Relaxed point defects in BaSn2O5 (P-1)

Each is one defect in a periodic cell, named by the atoms that it adds and removes. Nearby atoms may have rearranged, and its site needn't be the most stable one. Unless it was free, the lattice is the bulk crystal's, which may come from another functional.

Sn in place of one O atom (Ba8O39Sn17, charge +1, atomic moments summing to 0.7 μB), loosely relaxed in r2SCAN:
64
Lattice="-6.0849 4.6455 -5.7841 -7.5081 3.4498 6.2549 8.1045 8.0017 0.0324" pbc="T T T"
O 1.09 10.807 -4.839
O -4.025 4.641 -4.669
O -1.525 9.415 -4.716
O -4.266 7.768 -4.649
Ba -6.15 4.521 -3.147
Ba 2.784 8.225 -2.597
Ba -2.654 8.215 -2.447
Ba -8.277 7.992 -2.266
O 0.416 8.276 -1.46
O -1.751 6.088 -1.167
O 3.547 6.239 -0.965
O -1.789 3.26 -0.947
O -7.053 6.208 -0.938
O -4.849 8.138 -0.943
O -10.423 8.155 -0.884
O 3.598 9.936 -0.906
O -1.863 10.102 -0.904
O -4.433 14.208 -0.888
O -4.572 4.864 -0.839
O 0.856 4.936 -0.8
O -7.221 9.905 -0.762
O -4.572 11.303 -0.782
O 0.871 11.338 -0.8
O -1.877 13 -0.737
Sn -0.101 6.776 -0.196
Sn 5.386 6.474 0.023
Sn 5.371 9.556 0.033
Sn -2.721 4.835 0.098
Sn -0.092 9.704 0.101
Sn -0.019 3.167 0.183
Sn 2.661 4.84 0.191
Sn -8.149 4.978 0.224
Sn -5.519 12.929 0.223
Sn -5.437 3.252 0.277
Sn -5.383 6.538 0.251
Sn -5.454 9.629 0.305
Sn -10.912 6.595 0.366
Sn -10.932 9.653 0.395
Sn -2.756 11.341 0.372
Sn -8.187 11.249 0.454
O -1.072 1.802 1.223
O -3.584 3.216 1.2
O -3.583 6.244 1.233
O -6.337 4.909 1.316
O -9.119 6.347 1.336
O 4.878 7.997 1.273
O -0.929 11.402 1.333
O -0.989 4.612 1.374
O 1.616 9.934 1.417
O -6.327 11.284 1.36
O -3.724 12.926 1.37
O -5.925 8.052 1.549
O -3.794 10.028 1.503
O -9.213 9.918 1.566
O 1.978 5.738 1.916
Sn 0.047 6.118 2.613
Ba 2.885 8.095 2.792
Ba -8.172 7.983 3.005
Ba -3.187 8.032 2.989
Ba 0.639 11.573 3.611
O -1.628 11.481 5.013
O -6.583 5.416 5.148
O -1.322 8.258 5.08
O -3.952 6.723 5.229

Sn in place of one O atom (Ba8O39Sn17, charge +5, atomic moments summing to 0.6 μB), loosely relaxed in r2SCAN:
64
Lattice="-6.0849 4.6455 -5.7841 -7.5081 3.4498 6.2549 8.1045 8.0017 0.0324" pbc="T T T"
O 1.063 10.749 -4.778
O -4.214 7.731 -4.634
O -1.604 9.358 -4.627
Ba -6.45 4.485 -3.113
Ba -0.645 4.499 -2.77
Ba 2.671 8.084 -2.473
Ba -2.688 8.201 -2.315
O 5.897 8.025 -1.159
O 3.717 6.111 -1.072
O -1.692 6.175 -1.022
O 0.503 8.044 -0.979
O -1.831 3.208 -0.896
O -4.696 4.911 -0.911
O 3.548 9.907 -0.931
O 0.864 4.772 -0.816
O -7.376 6.509 -0.758
O -4.876 8.075 -0.817
O 0.775 11.338 -0.815
O -4.488 14.208 -0.832
O -10.054 8.125 -0.656
O -1.842 9.958 -0.712
O -4.588 11.265 -0.695
O -7.395 9.693 -0.578
O -1.966 12.957 -0.614
Sn -2.803 4.876 0.021
Sn 2.681 4.867 0.099
Sn 5.379 6.481 0.075
Sn 5.3 9.542 0.053
Sn -0.091 9.572 0.235
Sn 2.6 11.219 0.244
Sn -0.035 3.175 0.265
Sn -5.416 6.479 0.307
Sn -0.035 6.519 0.283
Sn -5.43 9.635 0.315
Sn -10.969 9.739 0.309
Sn -5.538 12.873 0.299
Sn -0.13 12.853 0.275
Sn -8.213 8.061 0.383
Sn -2.925 14.482 0.439
Sn -2.803 11.236 0.471
Sn -8.208 11.3 0.553
O -3.668 3.255 1.116
O -0.985 4.841 1.173
O -1.13 1.887 1.322
O -6.436 4.909 1.254
O -3.71 6.149 1.321
O 1.696 6.109 1.304
O 4.855 7.992 1.348
O -9.098 6.485 1.377
O -6.411 8.033 1.406
O 1.546 9.978 1.418
O -6.373 11.189 1.413
O -0.979 11.344 1.411
O -0.63 8.041 1.486
O -9.166 9.604 1.494
O -3.763 12.858 1.467
O -3.871 9.918 1.588
Ba 2.615 7.972 2.774
Ba -2.776 7.979 2.931
Ba -2.129 3.621 3.077
Ba 0.505 11.502 3.608
O -6.665 5.267 5.245
O -3.891 6.647 5.241
O -1.293 8.164 5.175

Sn in place of one O atom (Ba8O39Sn17, charge -1, atomic moments summing to 0.7 μB), loosely relaxed in r2SCAN:
64
Lattice="-6.0849 4.6455 -5.7841 -7.5081 3.4498 6.2549 8.1045 8.0017 0.0324" pbc="T T T"
O -1.568 9.39 -4.789
O 1.094 10.728 -4.71
O -3.852 4.339 -4.333
Sn -5.481 9.272 -3.424
Ba -6.115 4.484 -3.092
Ba 2.666 7.994 -2.508
Ba -2.316 8.144 -2.424
Ba -8.478 8.117 -2.129
O 1.079 5.551 -1.37
O 3.86 6.122 -1.227
O 0.405 8.272 -1.182
O -1.713 6.117 -1.017
O -7.09 6.211 -0.978
O 3.584 9.854 -0.881
O -4.559 4.831 -0.813
O -4.625 8.027 -0.826
O -7.139 9.876 -0.776
O -1.796 10.004 -0.813
O 0.89 11.298 -0.82
O -1.866 3.293 -0.737
O -4.523 11.246 -0.711
O -1.91 12.887 -0.709
O -4.413 14.159 -0.744
O -10.497 8.112 -0.639
Sn 2.681 4.766 -0.314
Sn -0.021 6.636 -0.01
Sn 0.137 2.9 0.117
Sn 5.436 6.425 0.054
Sn 5.346 9.515 0.105
Sn -8.142 4.906 0.174
Sn -2.729 4.871 0.219
Sn -0.034 9.691 0.197
Sn -5.406 3.225 0.272
Sn -5.432 6.499 0.284
Sn -5.42 9.547 0.305
Sn -5.483 12.851 0.347
Sn -8.151 11.192 0.437
Sn -2.751 11.228 0.432
Sn -2.782 14.458 0.543
Sn -10.937 9.543 0.779
O -1.092 1.67 1.249
O 1.61 6.108 1.217
O -3.618 3.17 1.301
O -6.374 4.832 1.278
O 4.72 7.915 1.272
O -0.532 8.103 1.336
O -3.777 6.115 1.383
O -9.059 6.196 1.365
O 1.64 9.929 1.421
O -6.308 11.208 1.413
O -0.887 11.28 1.356
O -1.153 5.396 1.529
O -6.104 8.016 1.457
O -3.775 9.892 1.547
O -3.694 12.775 1.488
O -9.088 9.908 1.693
Ba -2.668 7.879 2.837
Ba 2.632 7.965 2.808
Ba -8.145 7.801 3.153
Ba 0.701 11.54 3.653
O -6.976 5.772 4.538
O -3.74 6.557 5.045
O -1.184 8.21 5.135
O -1.492 11.471 5.133

Sn in place of one O atom (Ba8O39Sn17, charge -3, atomic moments summing to 0.7 μB), loosely relaxed in r2SCAN:
64
Lattice="-6.0849 4.6455 -5.7841 -7.5081 3.4498 6.2549 8.1045 8.0017 0.0324" pbc="T T T"
O -1.412 9.262 -4.773
O 1.104 10.772 -4.772
O -3.939 4.552 -4.504
Sn -5.401 9.522 -3.299
Ba -6.084 4.488 -3.087
Ba 2.706 7.887 -2.471
Ba -2.344 8.154 -2.483
Ba -8.444 8.159 -2.311
O 0.987 5.601 -1.337
O -1.626 2.535 -1.241
O 0.422 8.352 -1.233
O -1.725 6.196 -0.993
O 3.483 9.873 -0.973
O -1.819 10.16 -0.967
O -7.062 6.316 -0.924
O -7.011 9.781 -0.751
O 0.878 11.422 -0.834
O -4.446 14.253 -0.777
O -4.585 4.819 -0.73
O -4.522 8.01 -0.731
O -10.351 8.104 -0.707
O -4.506 11.305 -0.742
O -1.896 13.013 -0.73
Sn 2.53 4.69 -0.201
Sn 5.382 6.276 0.019
Sn -0.043 6.761 0.024
Sn 5.234 9.38 0.022
Sn -0.091 9.809 0.08
Sn -8.143 5.015 0.191
Sn -0.205 2.932 0.257
Sn -5.422 3.212 0.316
Sn -2.598 4.861 0.319
Sn -5.384 6.49 0.349
Sn -5.463 12.889 0.322
Sn -5.335 9.538 0.351
Sn -8.07 11.11 0.421
Sn -2.747 11.323 0.365
Sn -10.897 6.562 0.468
Sn -10.842 9.67 0.546
O 1.64 6.301 1.204
O 4.629 7.748 1.166
O -0.734 8.295 1.197
O -1.287 1.564 1.327
O -6.415 4.875 1.346
O -0.932 11.39 1.302
O -9.1 6.265 1.414
O 1.463 9.994 1.399
O -6.227 11.207 1.415
O -3.909 2.59 1.489
O -3.787 6.043 1.492
O -3.687 9.957 1.525
O -3.685 12.863 1.456
O -6.014 8.026 1.559
O -9.018 9.854 1.7
O -0.993 5.784 1.797
Ba 2.717 8.2 2.757
Ba -2.679 7.859 2.858
Ba -8.176 7.884 3.183
Ba 0.49 11.666 3.703
O -3.579 6.259 4.968
O -3.719 9.346 5.019
O -1.705 11.266 5.012
O -1.143 8.13 5.094
O -6.492 5.319 5.256

Sn in place of one Ba atom (Ba7O40Sn17, charge +2), loosely relaxed in r2SCAN:
64
Lattice="-6.0849 4.6455 -5.7841 -7.5081 3.4498 6.2549 8.1045 8.0017 0.0324" pbc="T T T"
O -1.688 9.543 -5.002
O -4.193 7.904 -4.834
O 1.2 10.702 -4.543
Ba -6.027 4.604 -3.062
Ba -2.664 8.214 -2.462
Ba 2.677 8.245 -2.476
Ba -8.121 8.143 -2.288
O 0.691 4.779 -1.065
O 5.866 7.991 -1.063
O 0.447 8.108 -1.13
O -1.791 6.216 -0.991
O -1.864 3.242 -0.895
O -7.105 6.185 -0.9
O -10.307 8.076 -0.842
O -4.891 8.057 -0.82
O 3.602 9.918 -0.771
O 0.92 11.259 -0.753
O -4.535 4.939 -0.684
O -7.208 9.881 -0.697
O -1.81 9.89 -0.744
O -1.916 12.837 -0.695
O -4.42 14.191 -0.723
O -4.499 11.212 -0.629
Sn 2.616 4.805 -0.309
Sn -0.026 3.177 0.126
Sn -0.03 6.532 0.117
Sn -2.696 4.895 0.204
Sn -0.038 9.555 0.25
Sn 5.359 9.569 0.174
Sn -0.064 12.853 0.233
Sn -5.494 6.493 0.322
Sn 5.592 6.495 0.258
Sn -10.914 9.603 0.342
Sn -5.489 9.626 0.304
Sn -8.179 11.328 0.282
Sn -5.437 3.232 0.391
Sn -10.833 6.517 0.394
Sn -5.431 12.872 0.387
Sn -2.708 11.192 0.461
O 1.894 6.3 0.79
O -0.887 4.839 1.203
O -1.047 1.879 1.304
O -3.571 3.316 1.297
O -6.367 4.881 1.364
O -9.073 6.206 1.377
O -0.511 7.977 1.441
O 4.832 7.981 1.411
O -6.346 11.24 1.41
O -0.881 11.238 1.374
O -3.693 6.397 1.53
O 1.617 9.928 1.515
O -9.245 10.094 1.466
O -3.645 12.776 1.486
O -3.773 9.711 1.566
O -11.367 8.065 1.655
O -5.87 8.015 1.774
Sn -3.989 7.989 2.732
Ba 2.518 7.861 2.786
Ba -8.451 8.054 3
Ba 0.555 11.46 3.657
O -4.139 9.204 4.281
O -3.885 6.654 4.852
O -6.613 5.267 5.209
O -1.185 8.367 5.216

Sn in place of one Ba atom (Ba7O40Sn17, charge +3, atomic moments summing to 0.8 μB), loosely relaxed in r2SCAN:
64
Lattice="-6.0849 4.6455 -5.7841 -7.5081 3.4498 6.2549 8.1045 8.0017 0.0324" pbc="T T T"
O -1.685 9.579 -4.994
O -4.205 7.924 -4.841
O 1.231 10.717 -4.577
Ba -6.016 4.608 -3.068
Ba -2.756 8.203 -2.475
Ba 2.726 8.26 -2.491
Ba -8.101 8.158 -2.289
O 0.71 4.78 -1.087
O 5.846 8.004 -1.092
O 0.467 8.103 -1.078
O -1.806 6.238 -0.985
O -1.866 3.261 -0.89
O -7.11 6.191 -0.876
O -10.293 8.064 -0.84
O -4.908 8.057 -0.807
O 0.941 11.279 -0.766
O -4.395 14.164 -0.752
O -4.535 4.939 -0.664
O -1.825 9.826 -0.711
O -7.215 9.885 -0.68
O 3.6 9.914 -0.745
O -1.901 12.796 -0.678
O -4.478 11.193 -0.625
Sn 2.628 4.822 -0.281
Sn -0.021 6.464 0.027
Sn -0.023 3.172 0.111
Sn -2.7 4.899 0.223
Sn 5.622 6.498 0.228
Sn 0 9.635 0.16
Sn 5.374 9.577 0.171
Sn -0.065 12.865 0.249
Sn -5.494 6.492 0.336
Sn -10.903 9.611 0.318
Sn -5.494 9.628 0.317
Sn -8.179 11.337 0.295
Sn -5.426 3.227 0.414
Sn -10.837 6.514 0.396
Sn -5.418 12.862 0.375
Sn -2.712 11.171 0.495
O 1.835 6.316 0.834
O -0.873 4.871 1.187
O -1.035 1.89 1.297
O -3.569 3.313 1.314
O -0.8 8.005 1.324
O -6.368 4.856 1.375
O -9.092 6.186 1.398
O 4.899 7.982 1.411
O -6.34 11.25 1.417
O -0.859 11.207 1.362
O -3.697 6.41 1.549
O 1.586 9.845 1.474
O -9.262 10.12 1.482
O -3.636 12.769 1.49
O -11.362 8.077 1.639
O -3.776 9.695 1.593
O -5.885 8.011 1.788
Ba 2.694 7.861 2.828
Sn -4.029 7.983 2.769
Ba -8.482 8.054 2.988
Ba 0.567 11.452 3.661
O -4.151 9.217 4.304
O -3.892 6.664 4.865
O -6.605 5.272 5.195
O -1.176 8.356 5.198

Sn in place of one Ba atom (Ba7O40Sn17, charge +1, atomic moments summing to 0.8 μB), loosely relaxed in r2SCAN:
64
Lattice="-6.0849 4.6455 -5.7841 -7.5081 3.4498 6.2549 8.1045 8.0017 0.0324" pbc="T T T"
O -1.687 9.535 -4.915
O -4.239 7.892 -4.748
O -3.895 4.598 -4.567
O 1.156 10.76 -4.638
Ba -6.081 4.594 -3.085
Ba 2.703 8.188 -2.492
Ba -2.678 8.189 -2.45
Ba -8.153 8.2 -2.296
O -1.752 6.168 -1.054
O 5.867 8.002 -1.121
O 0.472 8.099 -1.113
O 0.706 4.757 -1.033
O -1.854 3.219 -0.921
O -7.104 6.234 -0.889
O -4.572 4.897 -0.767
O -10.296 8.097 -0.789
O -4.876 8.088 -0.848
O -1.818 9.931 -0.785
O 3.581 9.909 -0.824
O 0.89 11.276 -0.78
O -4.423 14.199 -0.759
O -4.525 11.24 -0.656
O -1.91 12.879 -0.716
O -7.242 9.828 -0.581
Sn 2.621 4.787 -0.265
Sn -2.721 4.877 0.142
Sn -0.047 6.518 0.121
Sn 5.523 6.467 0.149
Sn 5.337 9.565 0.134
Sn -0.04 3.166 0.162
Sn -8.162 4.885 0.196
Sn -0.063 9.566 0.222
Sn -5.451 3.233 0.335
Sn -5.449 6.508 0.31
Sn -5.467 9.629 0.33
Sn -10.85 6.535 0.408
Sn -10.906 9.612 0.433
Sn -2.712 11.243 0.42
Sn -8.195 11.291 0.408
Sn -5.457 12.891 0.359
O 1.844 6.257 0.862
O -0.921 4.828 1.189
O -1.102 1.877 1.318
O -3.595 3.275 1.253
O -6.367 4.88 1.342
O 4.777 7.957 1.317
O -9.088 6.203 1.394
O -3.666 6.296 1.365
O -0.605 7.992 1.397
O -6.328 11.268 1.443
O -0.885 11.261 1.35
O 1.599 9.927 1.473
O -3.66 12.821 1.458
O -3.753 9.852 1.562
O -9.235 10.059 1.639
O -5.723 8.041 1.767
Sn -3.65 8.062 2.681
Ba 2.535 7.875 2.765
Ba -8.322 8.022 3.002
Ba 0.586 11.498 3.646
O -4.04 9.232 4.431
O -3.911 6.561 5.096
O -1.225 8.299 5.211
O -6.622 5.234 5.282
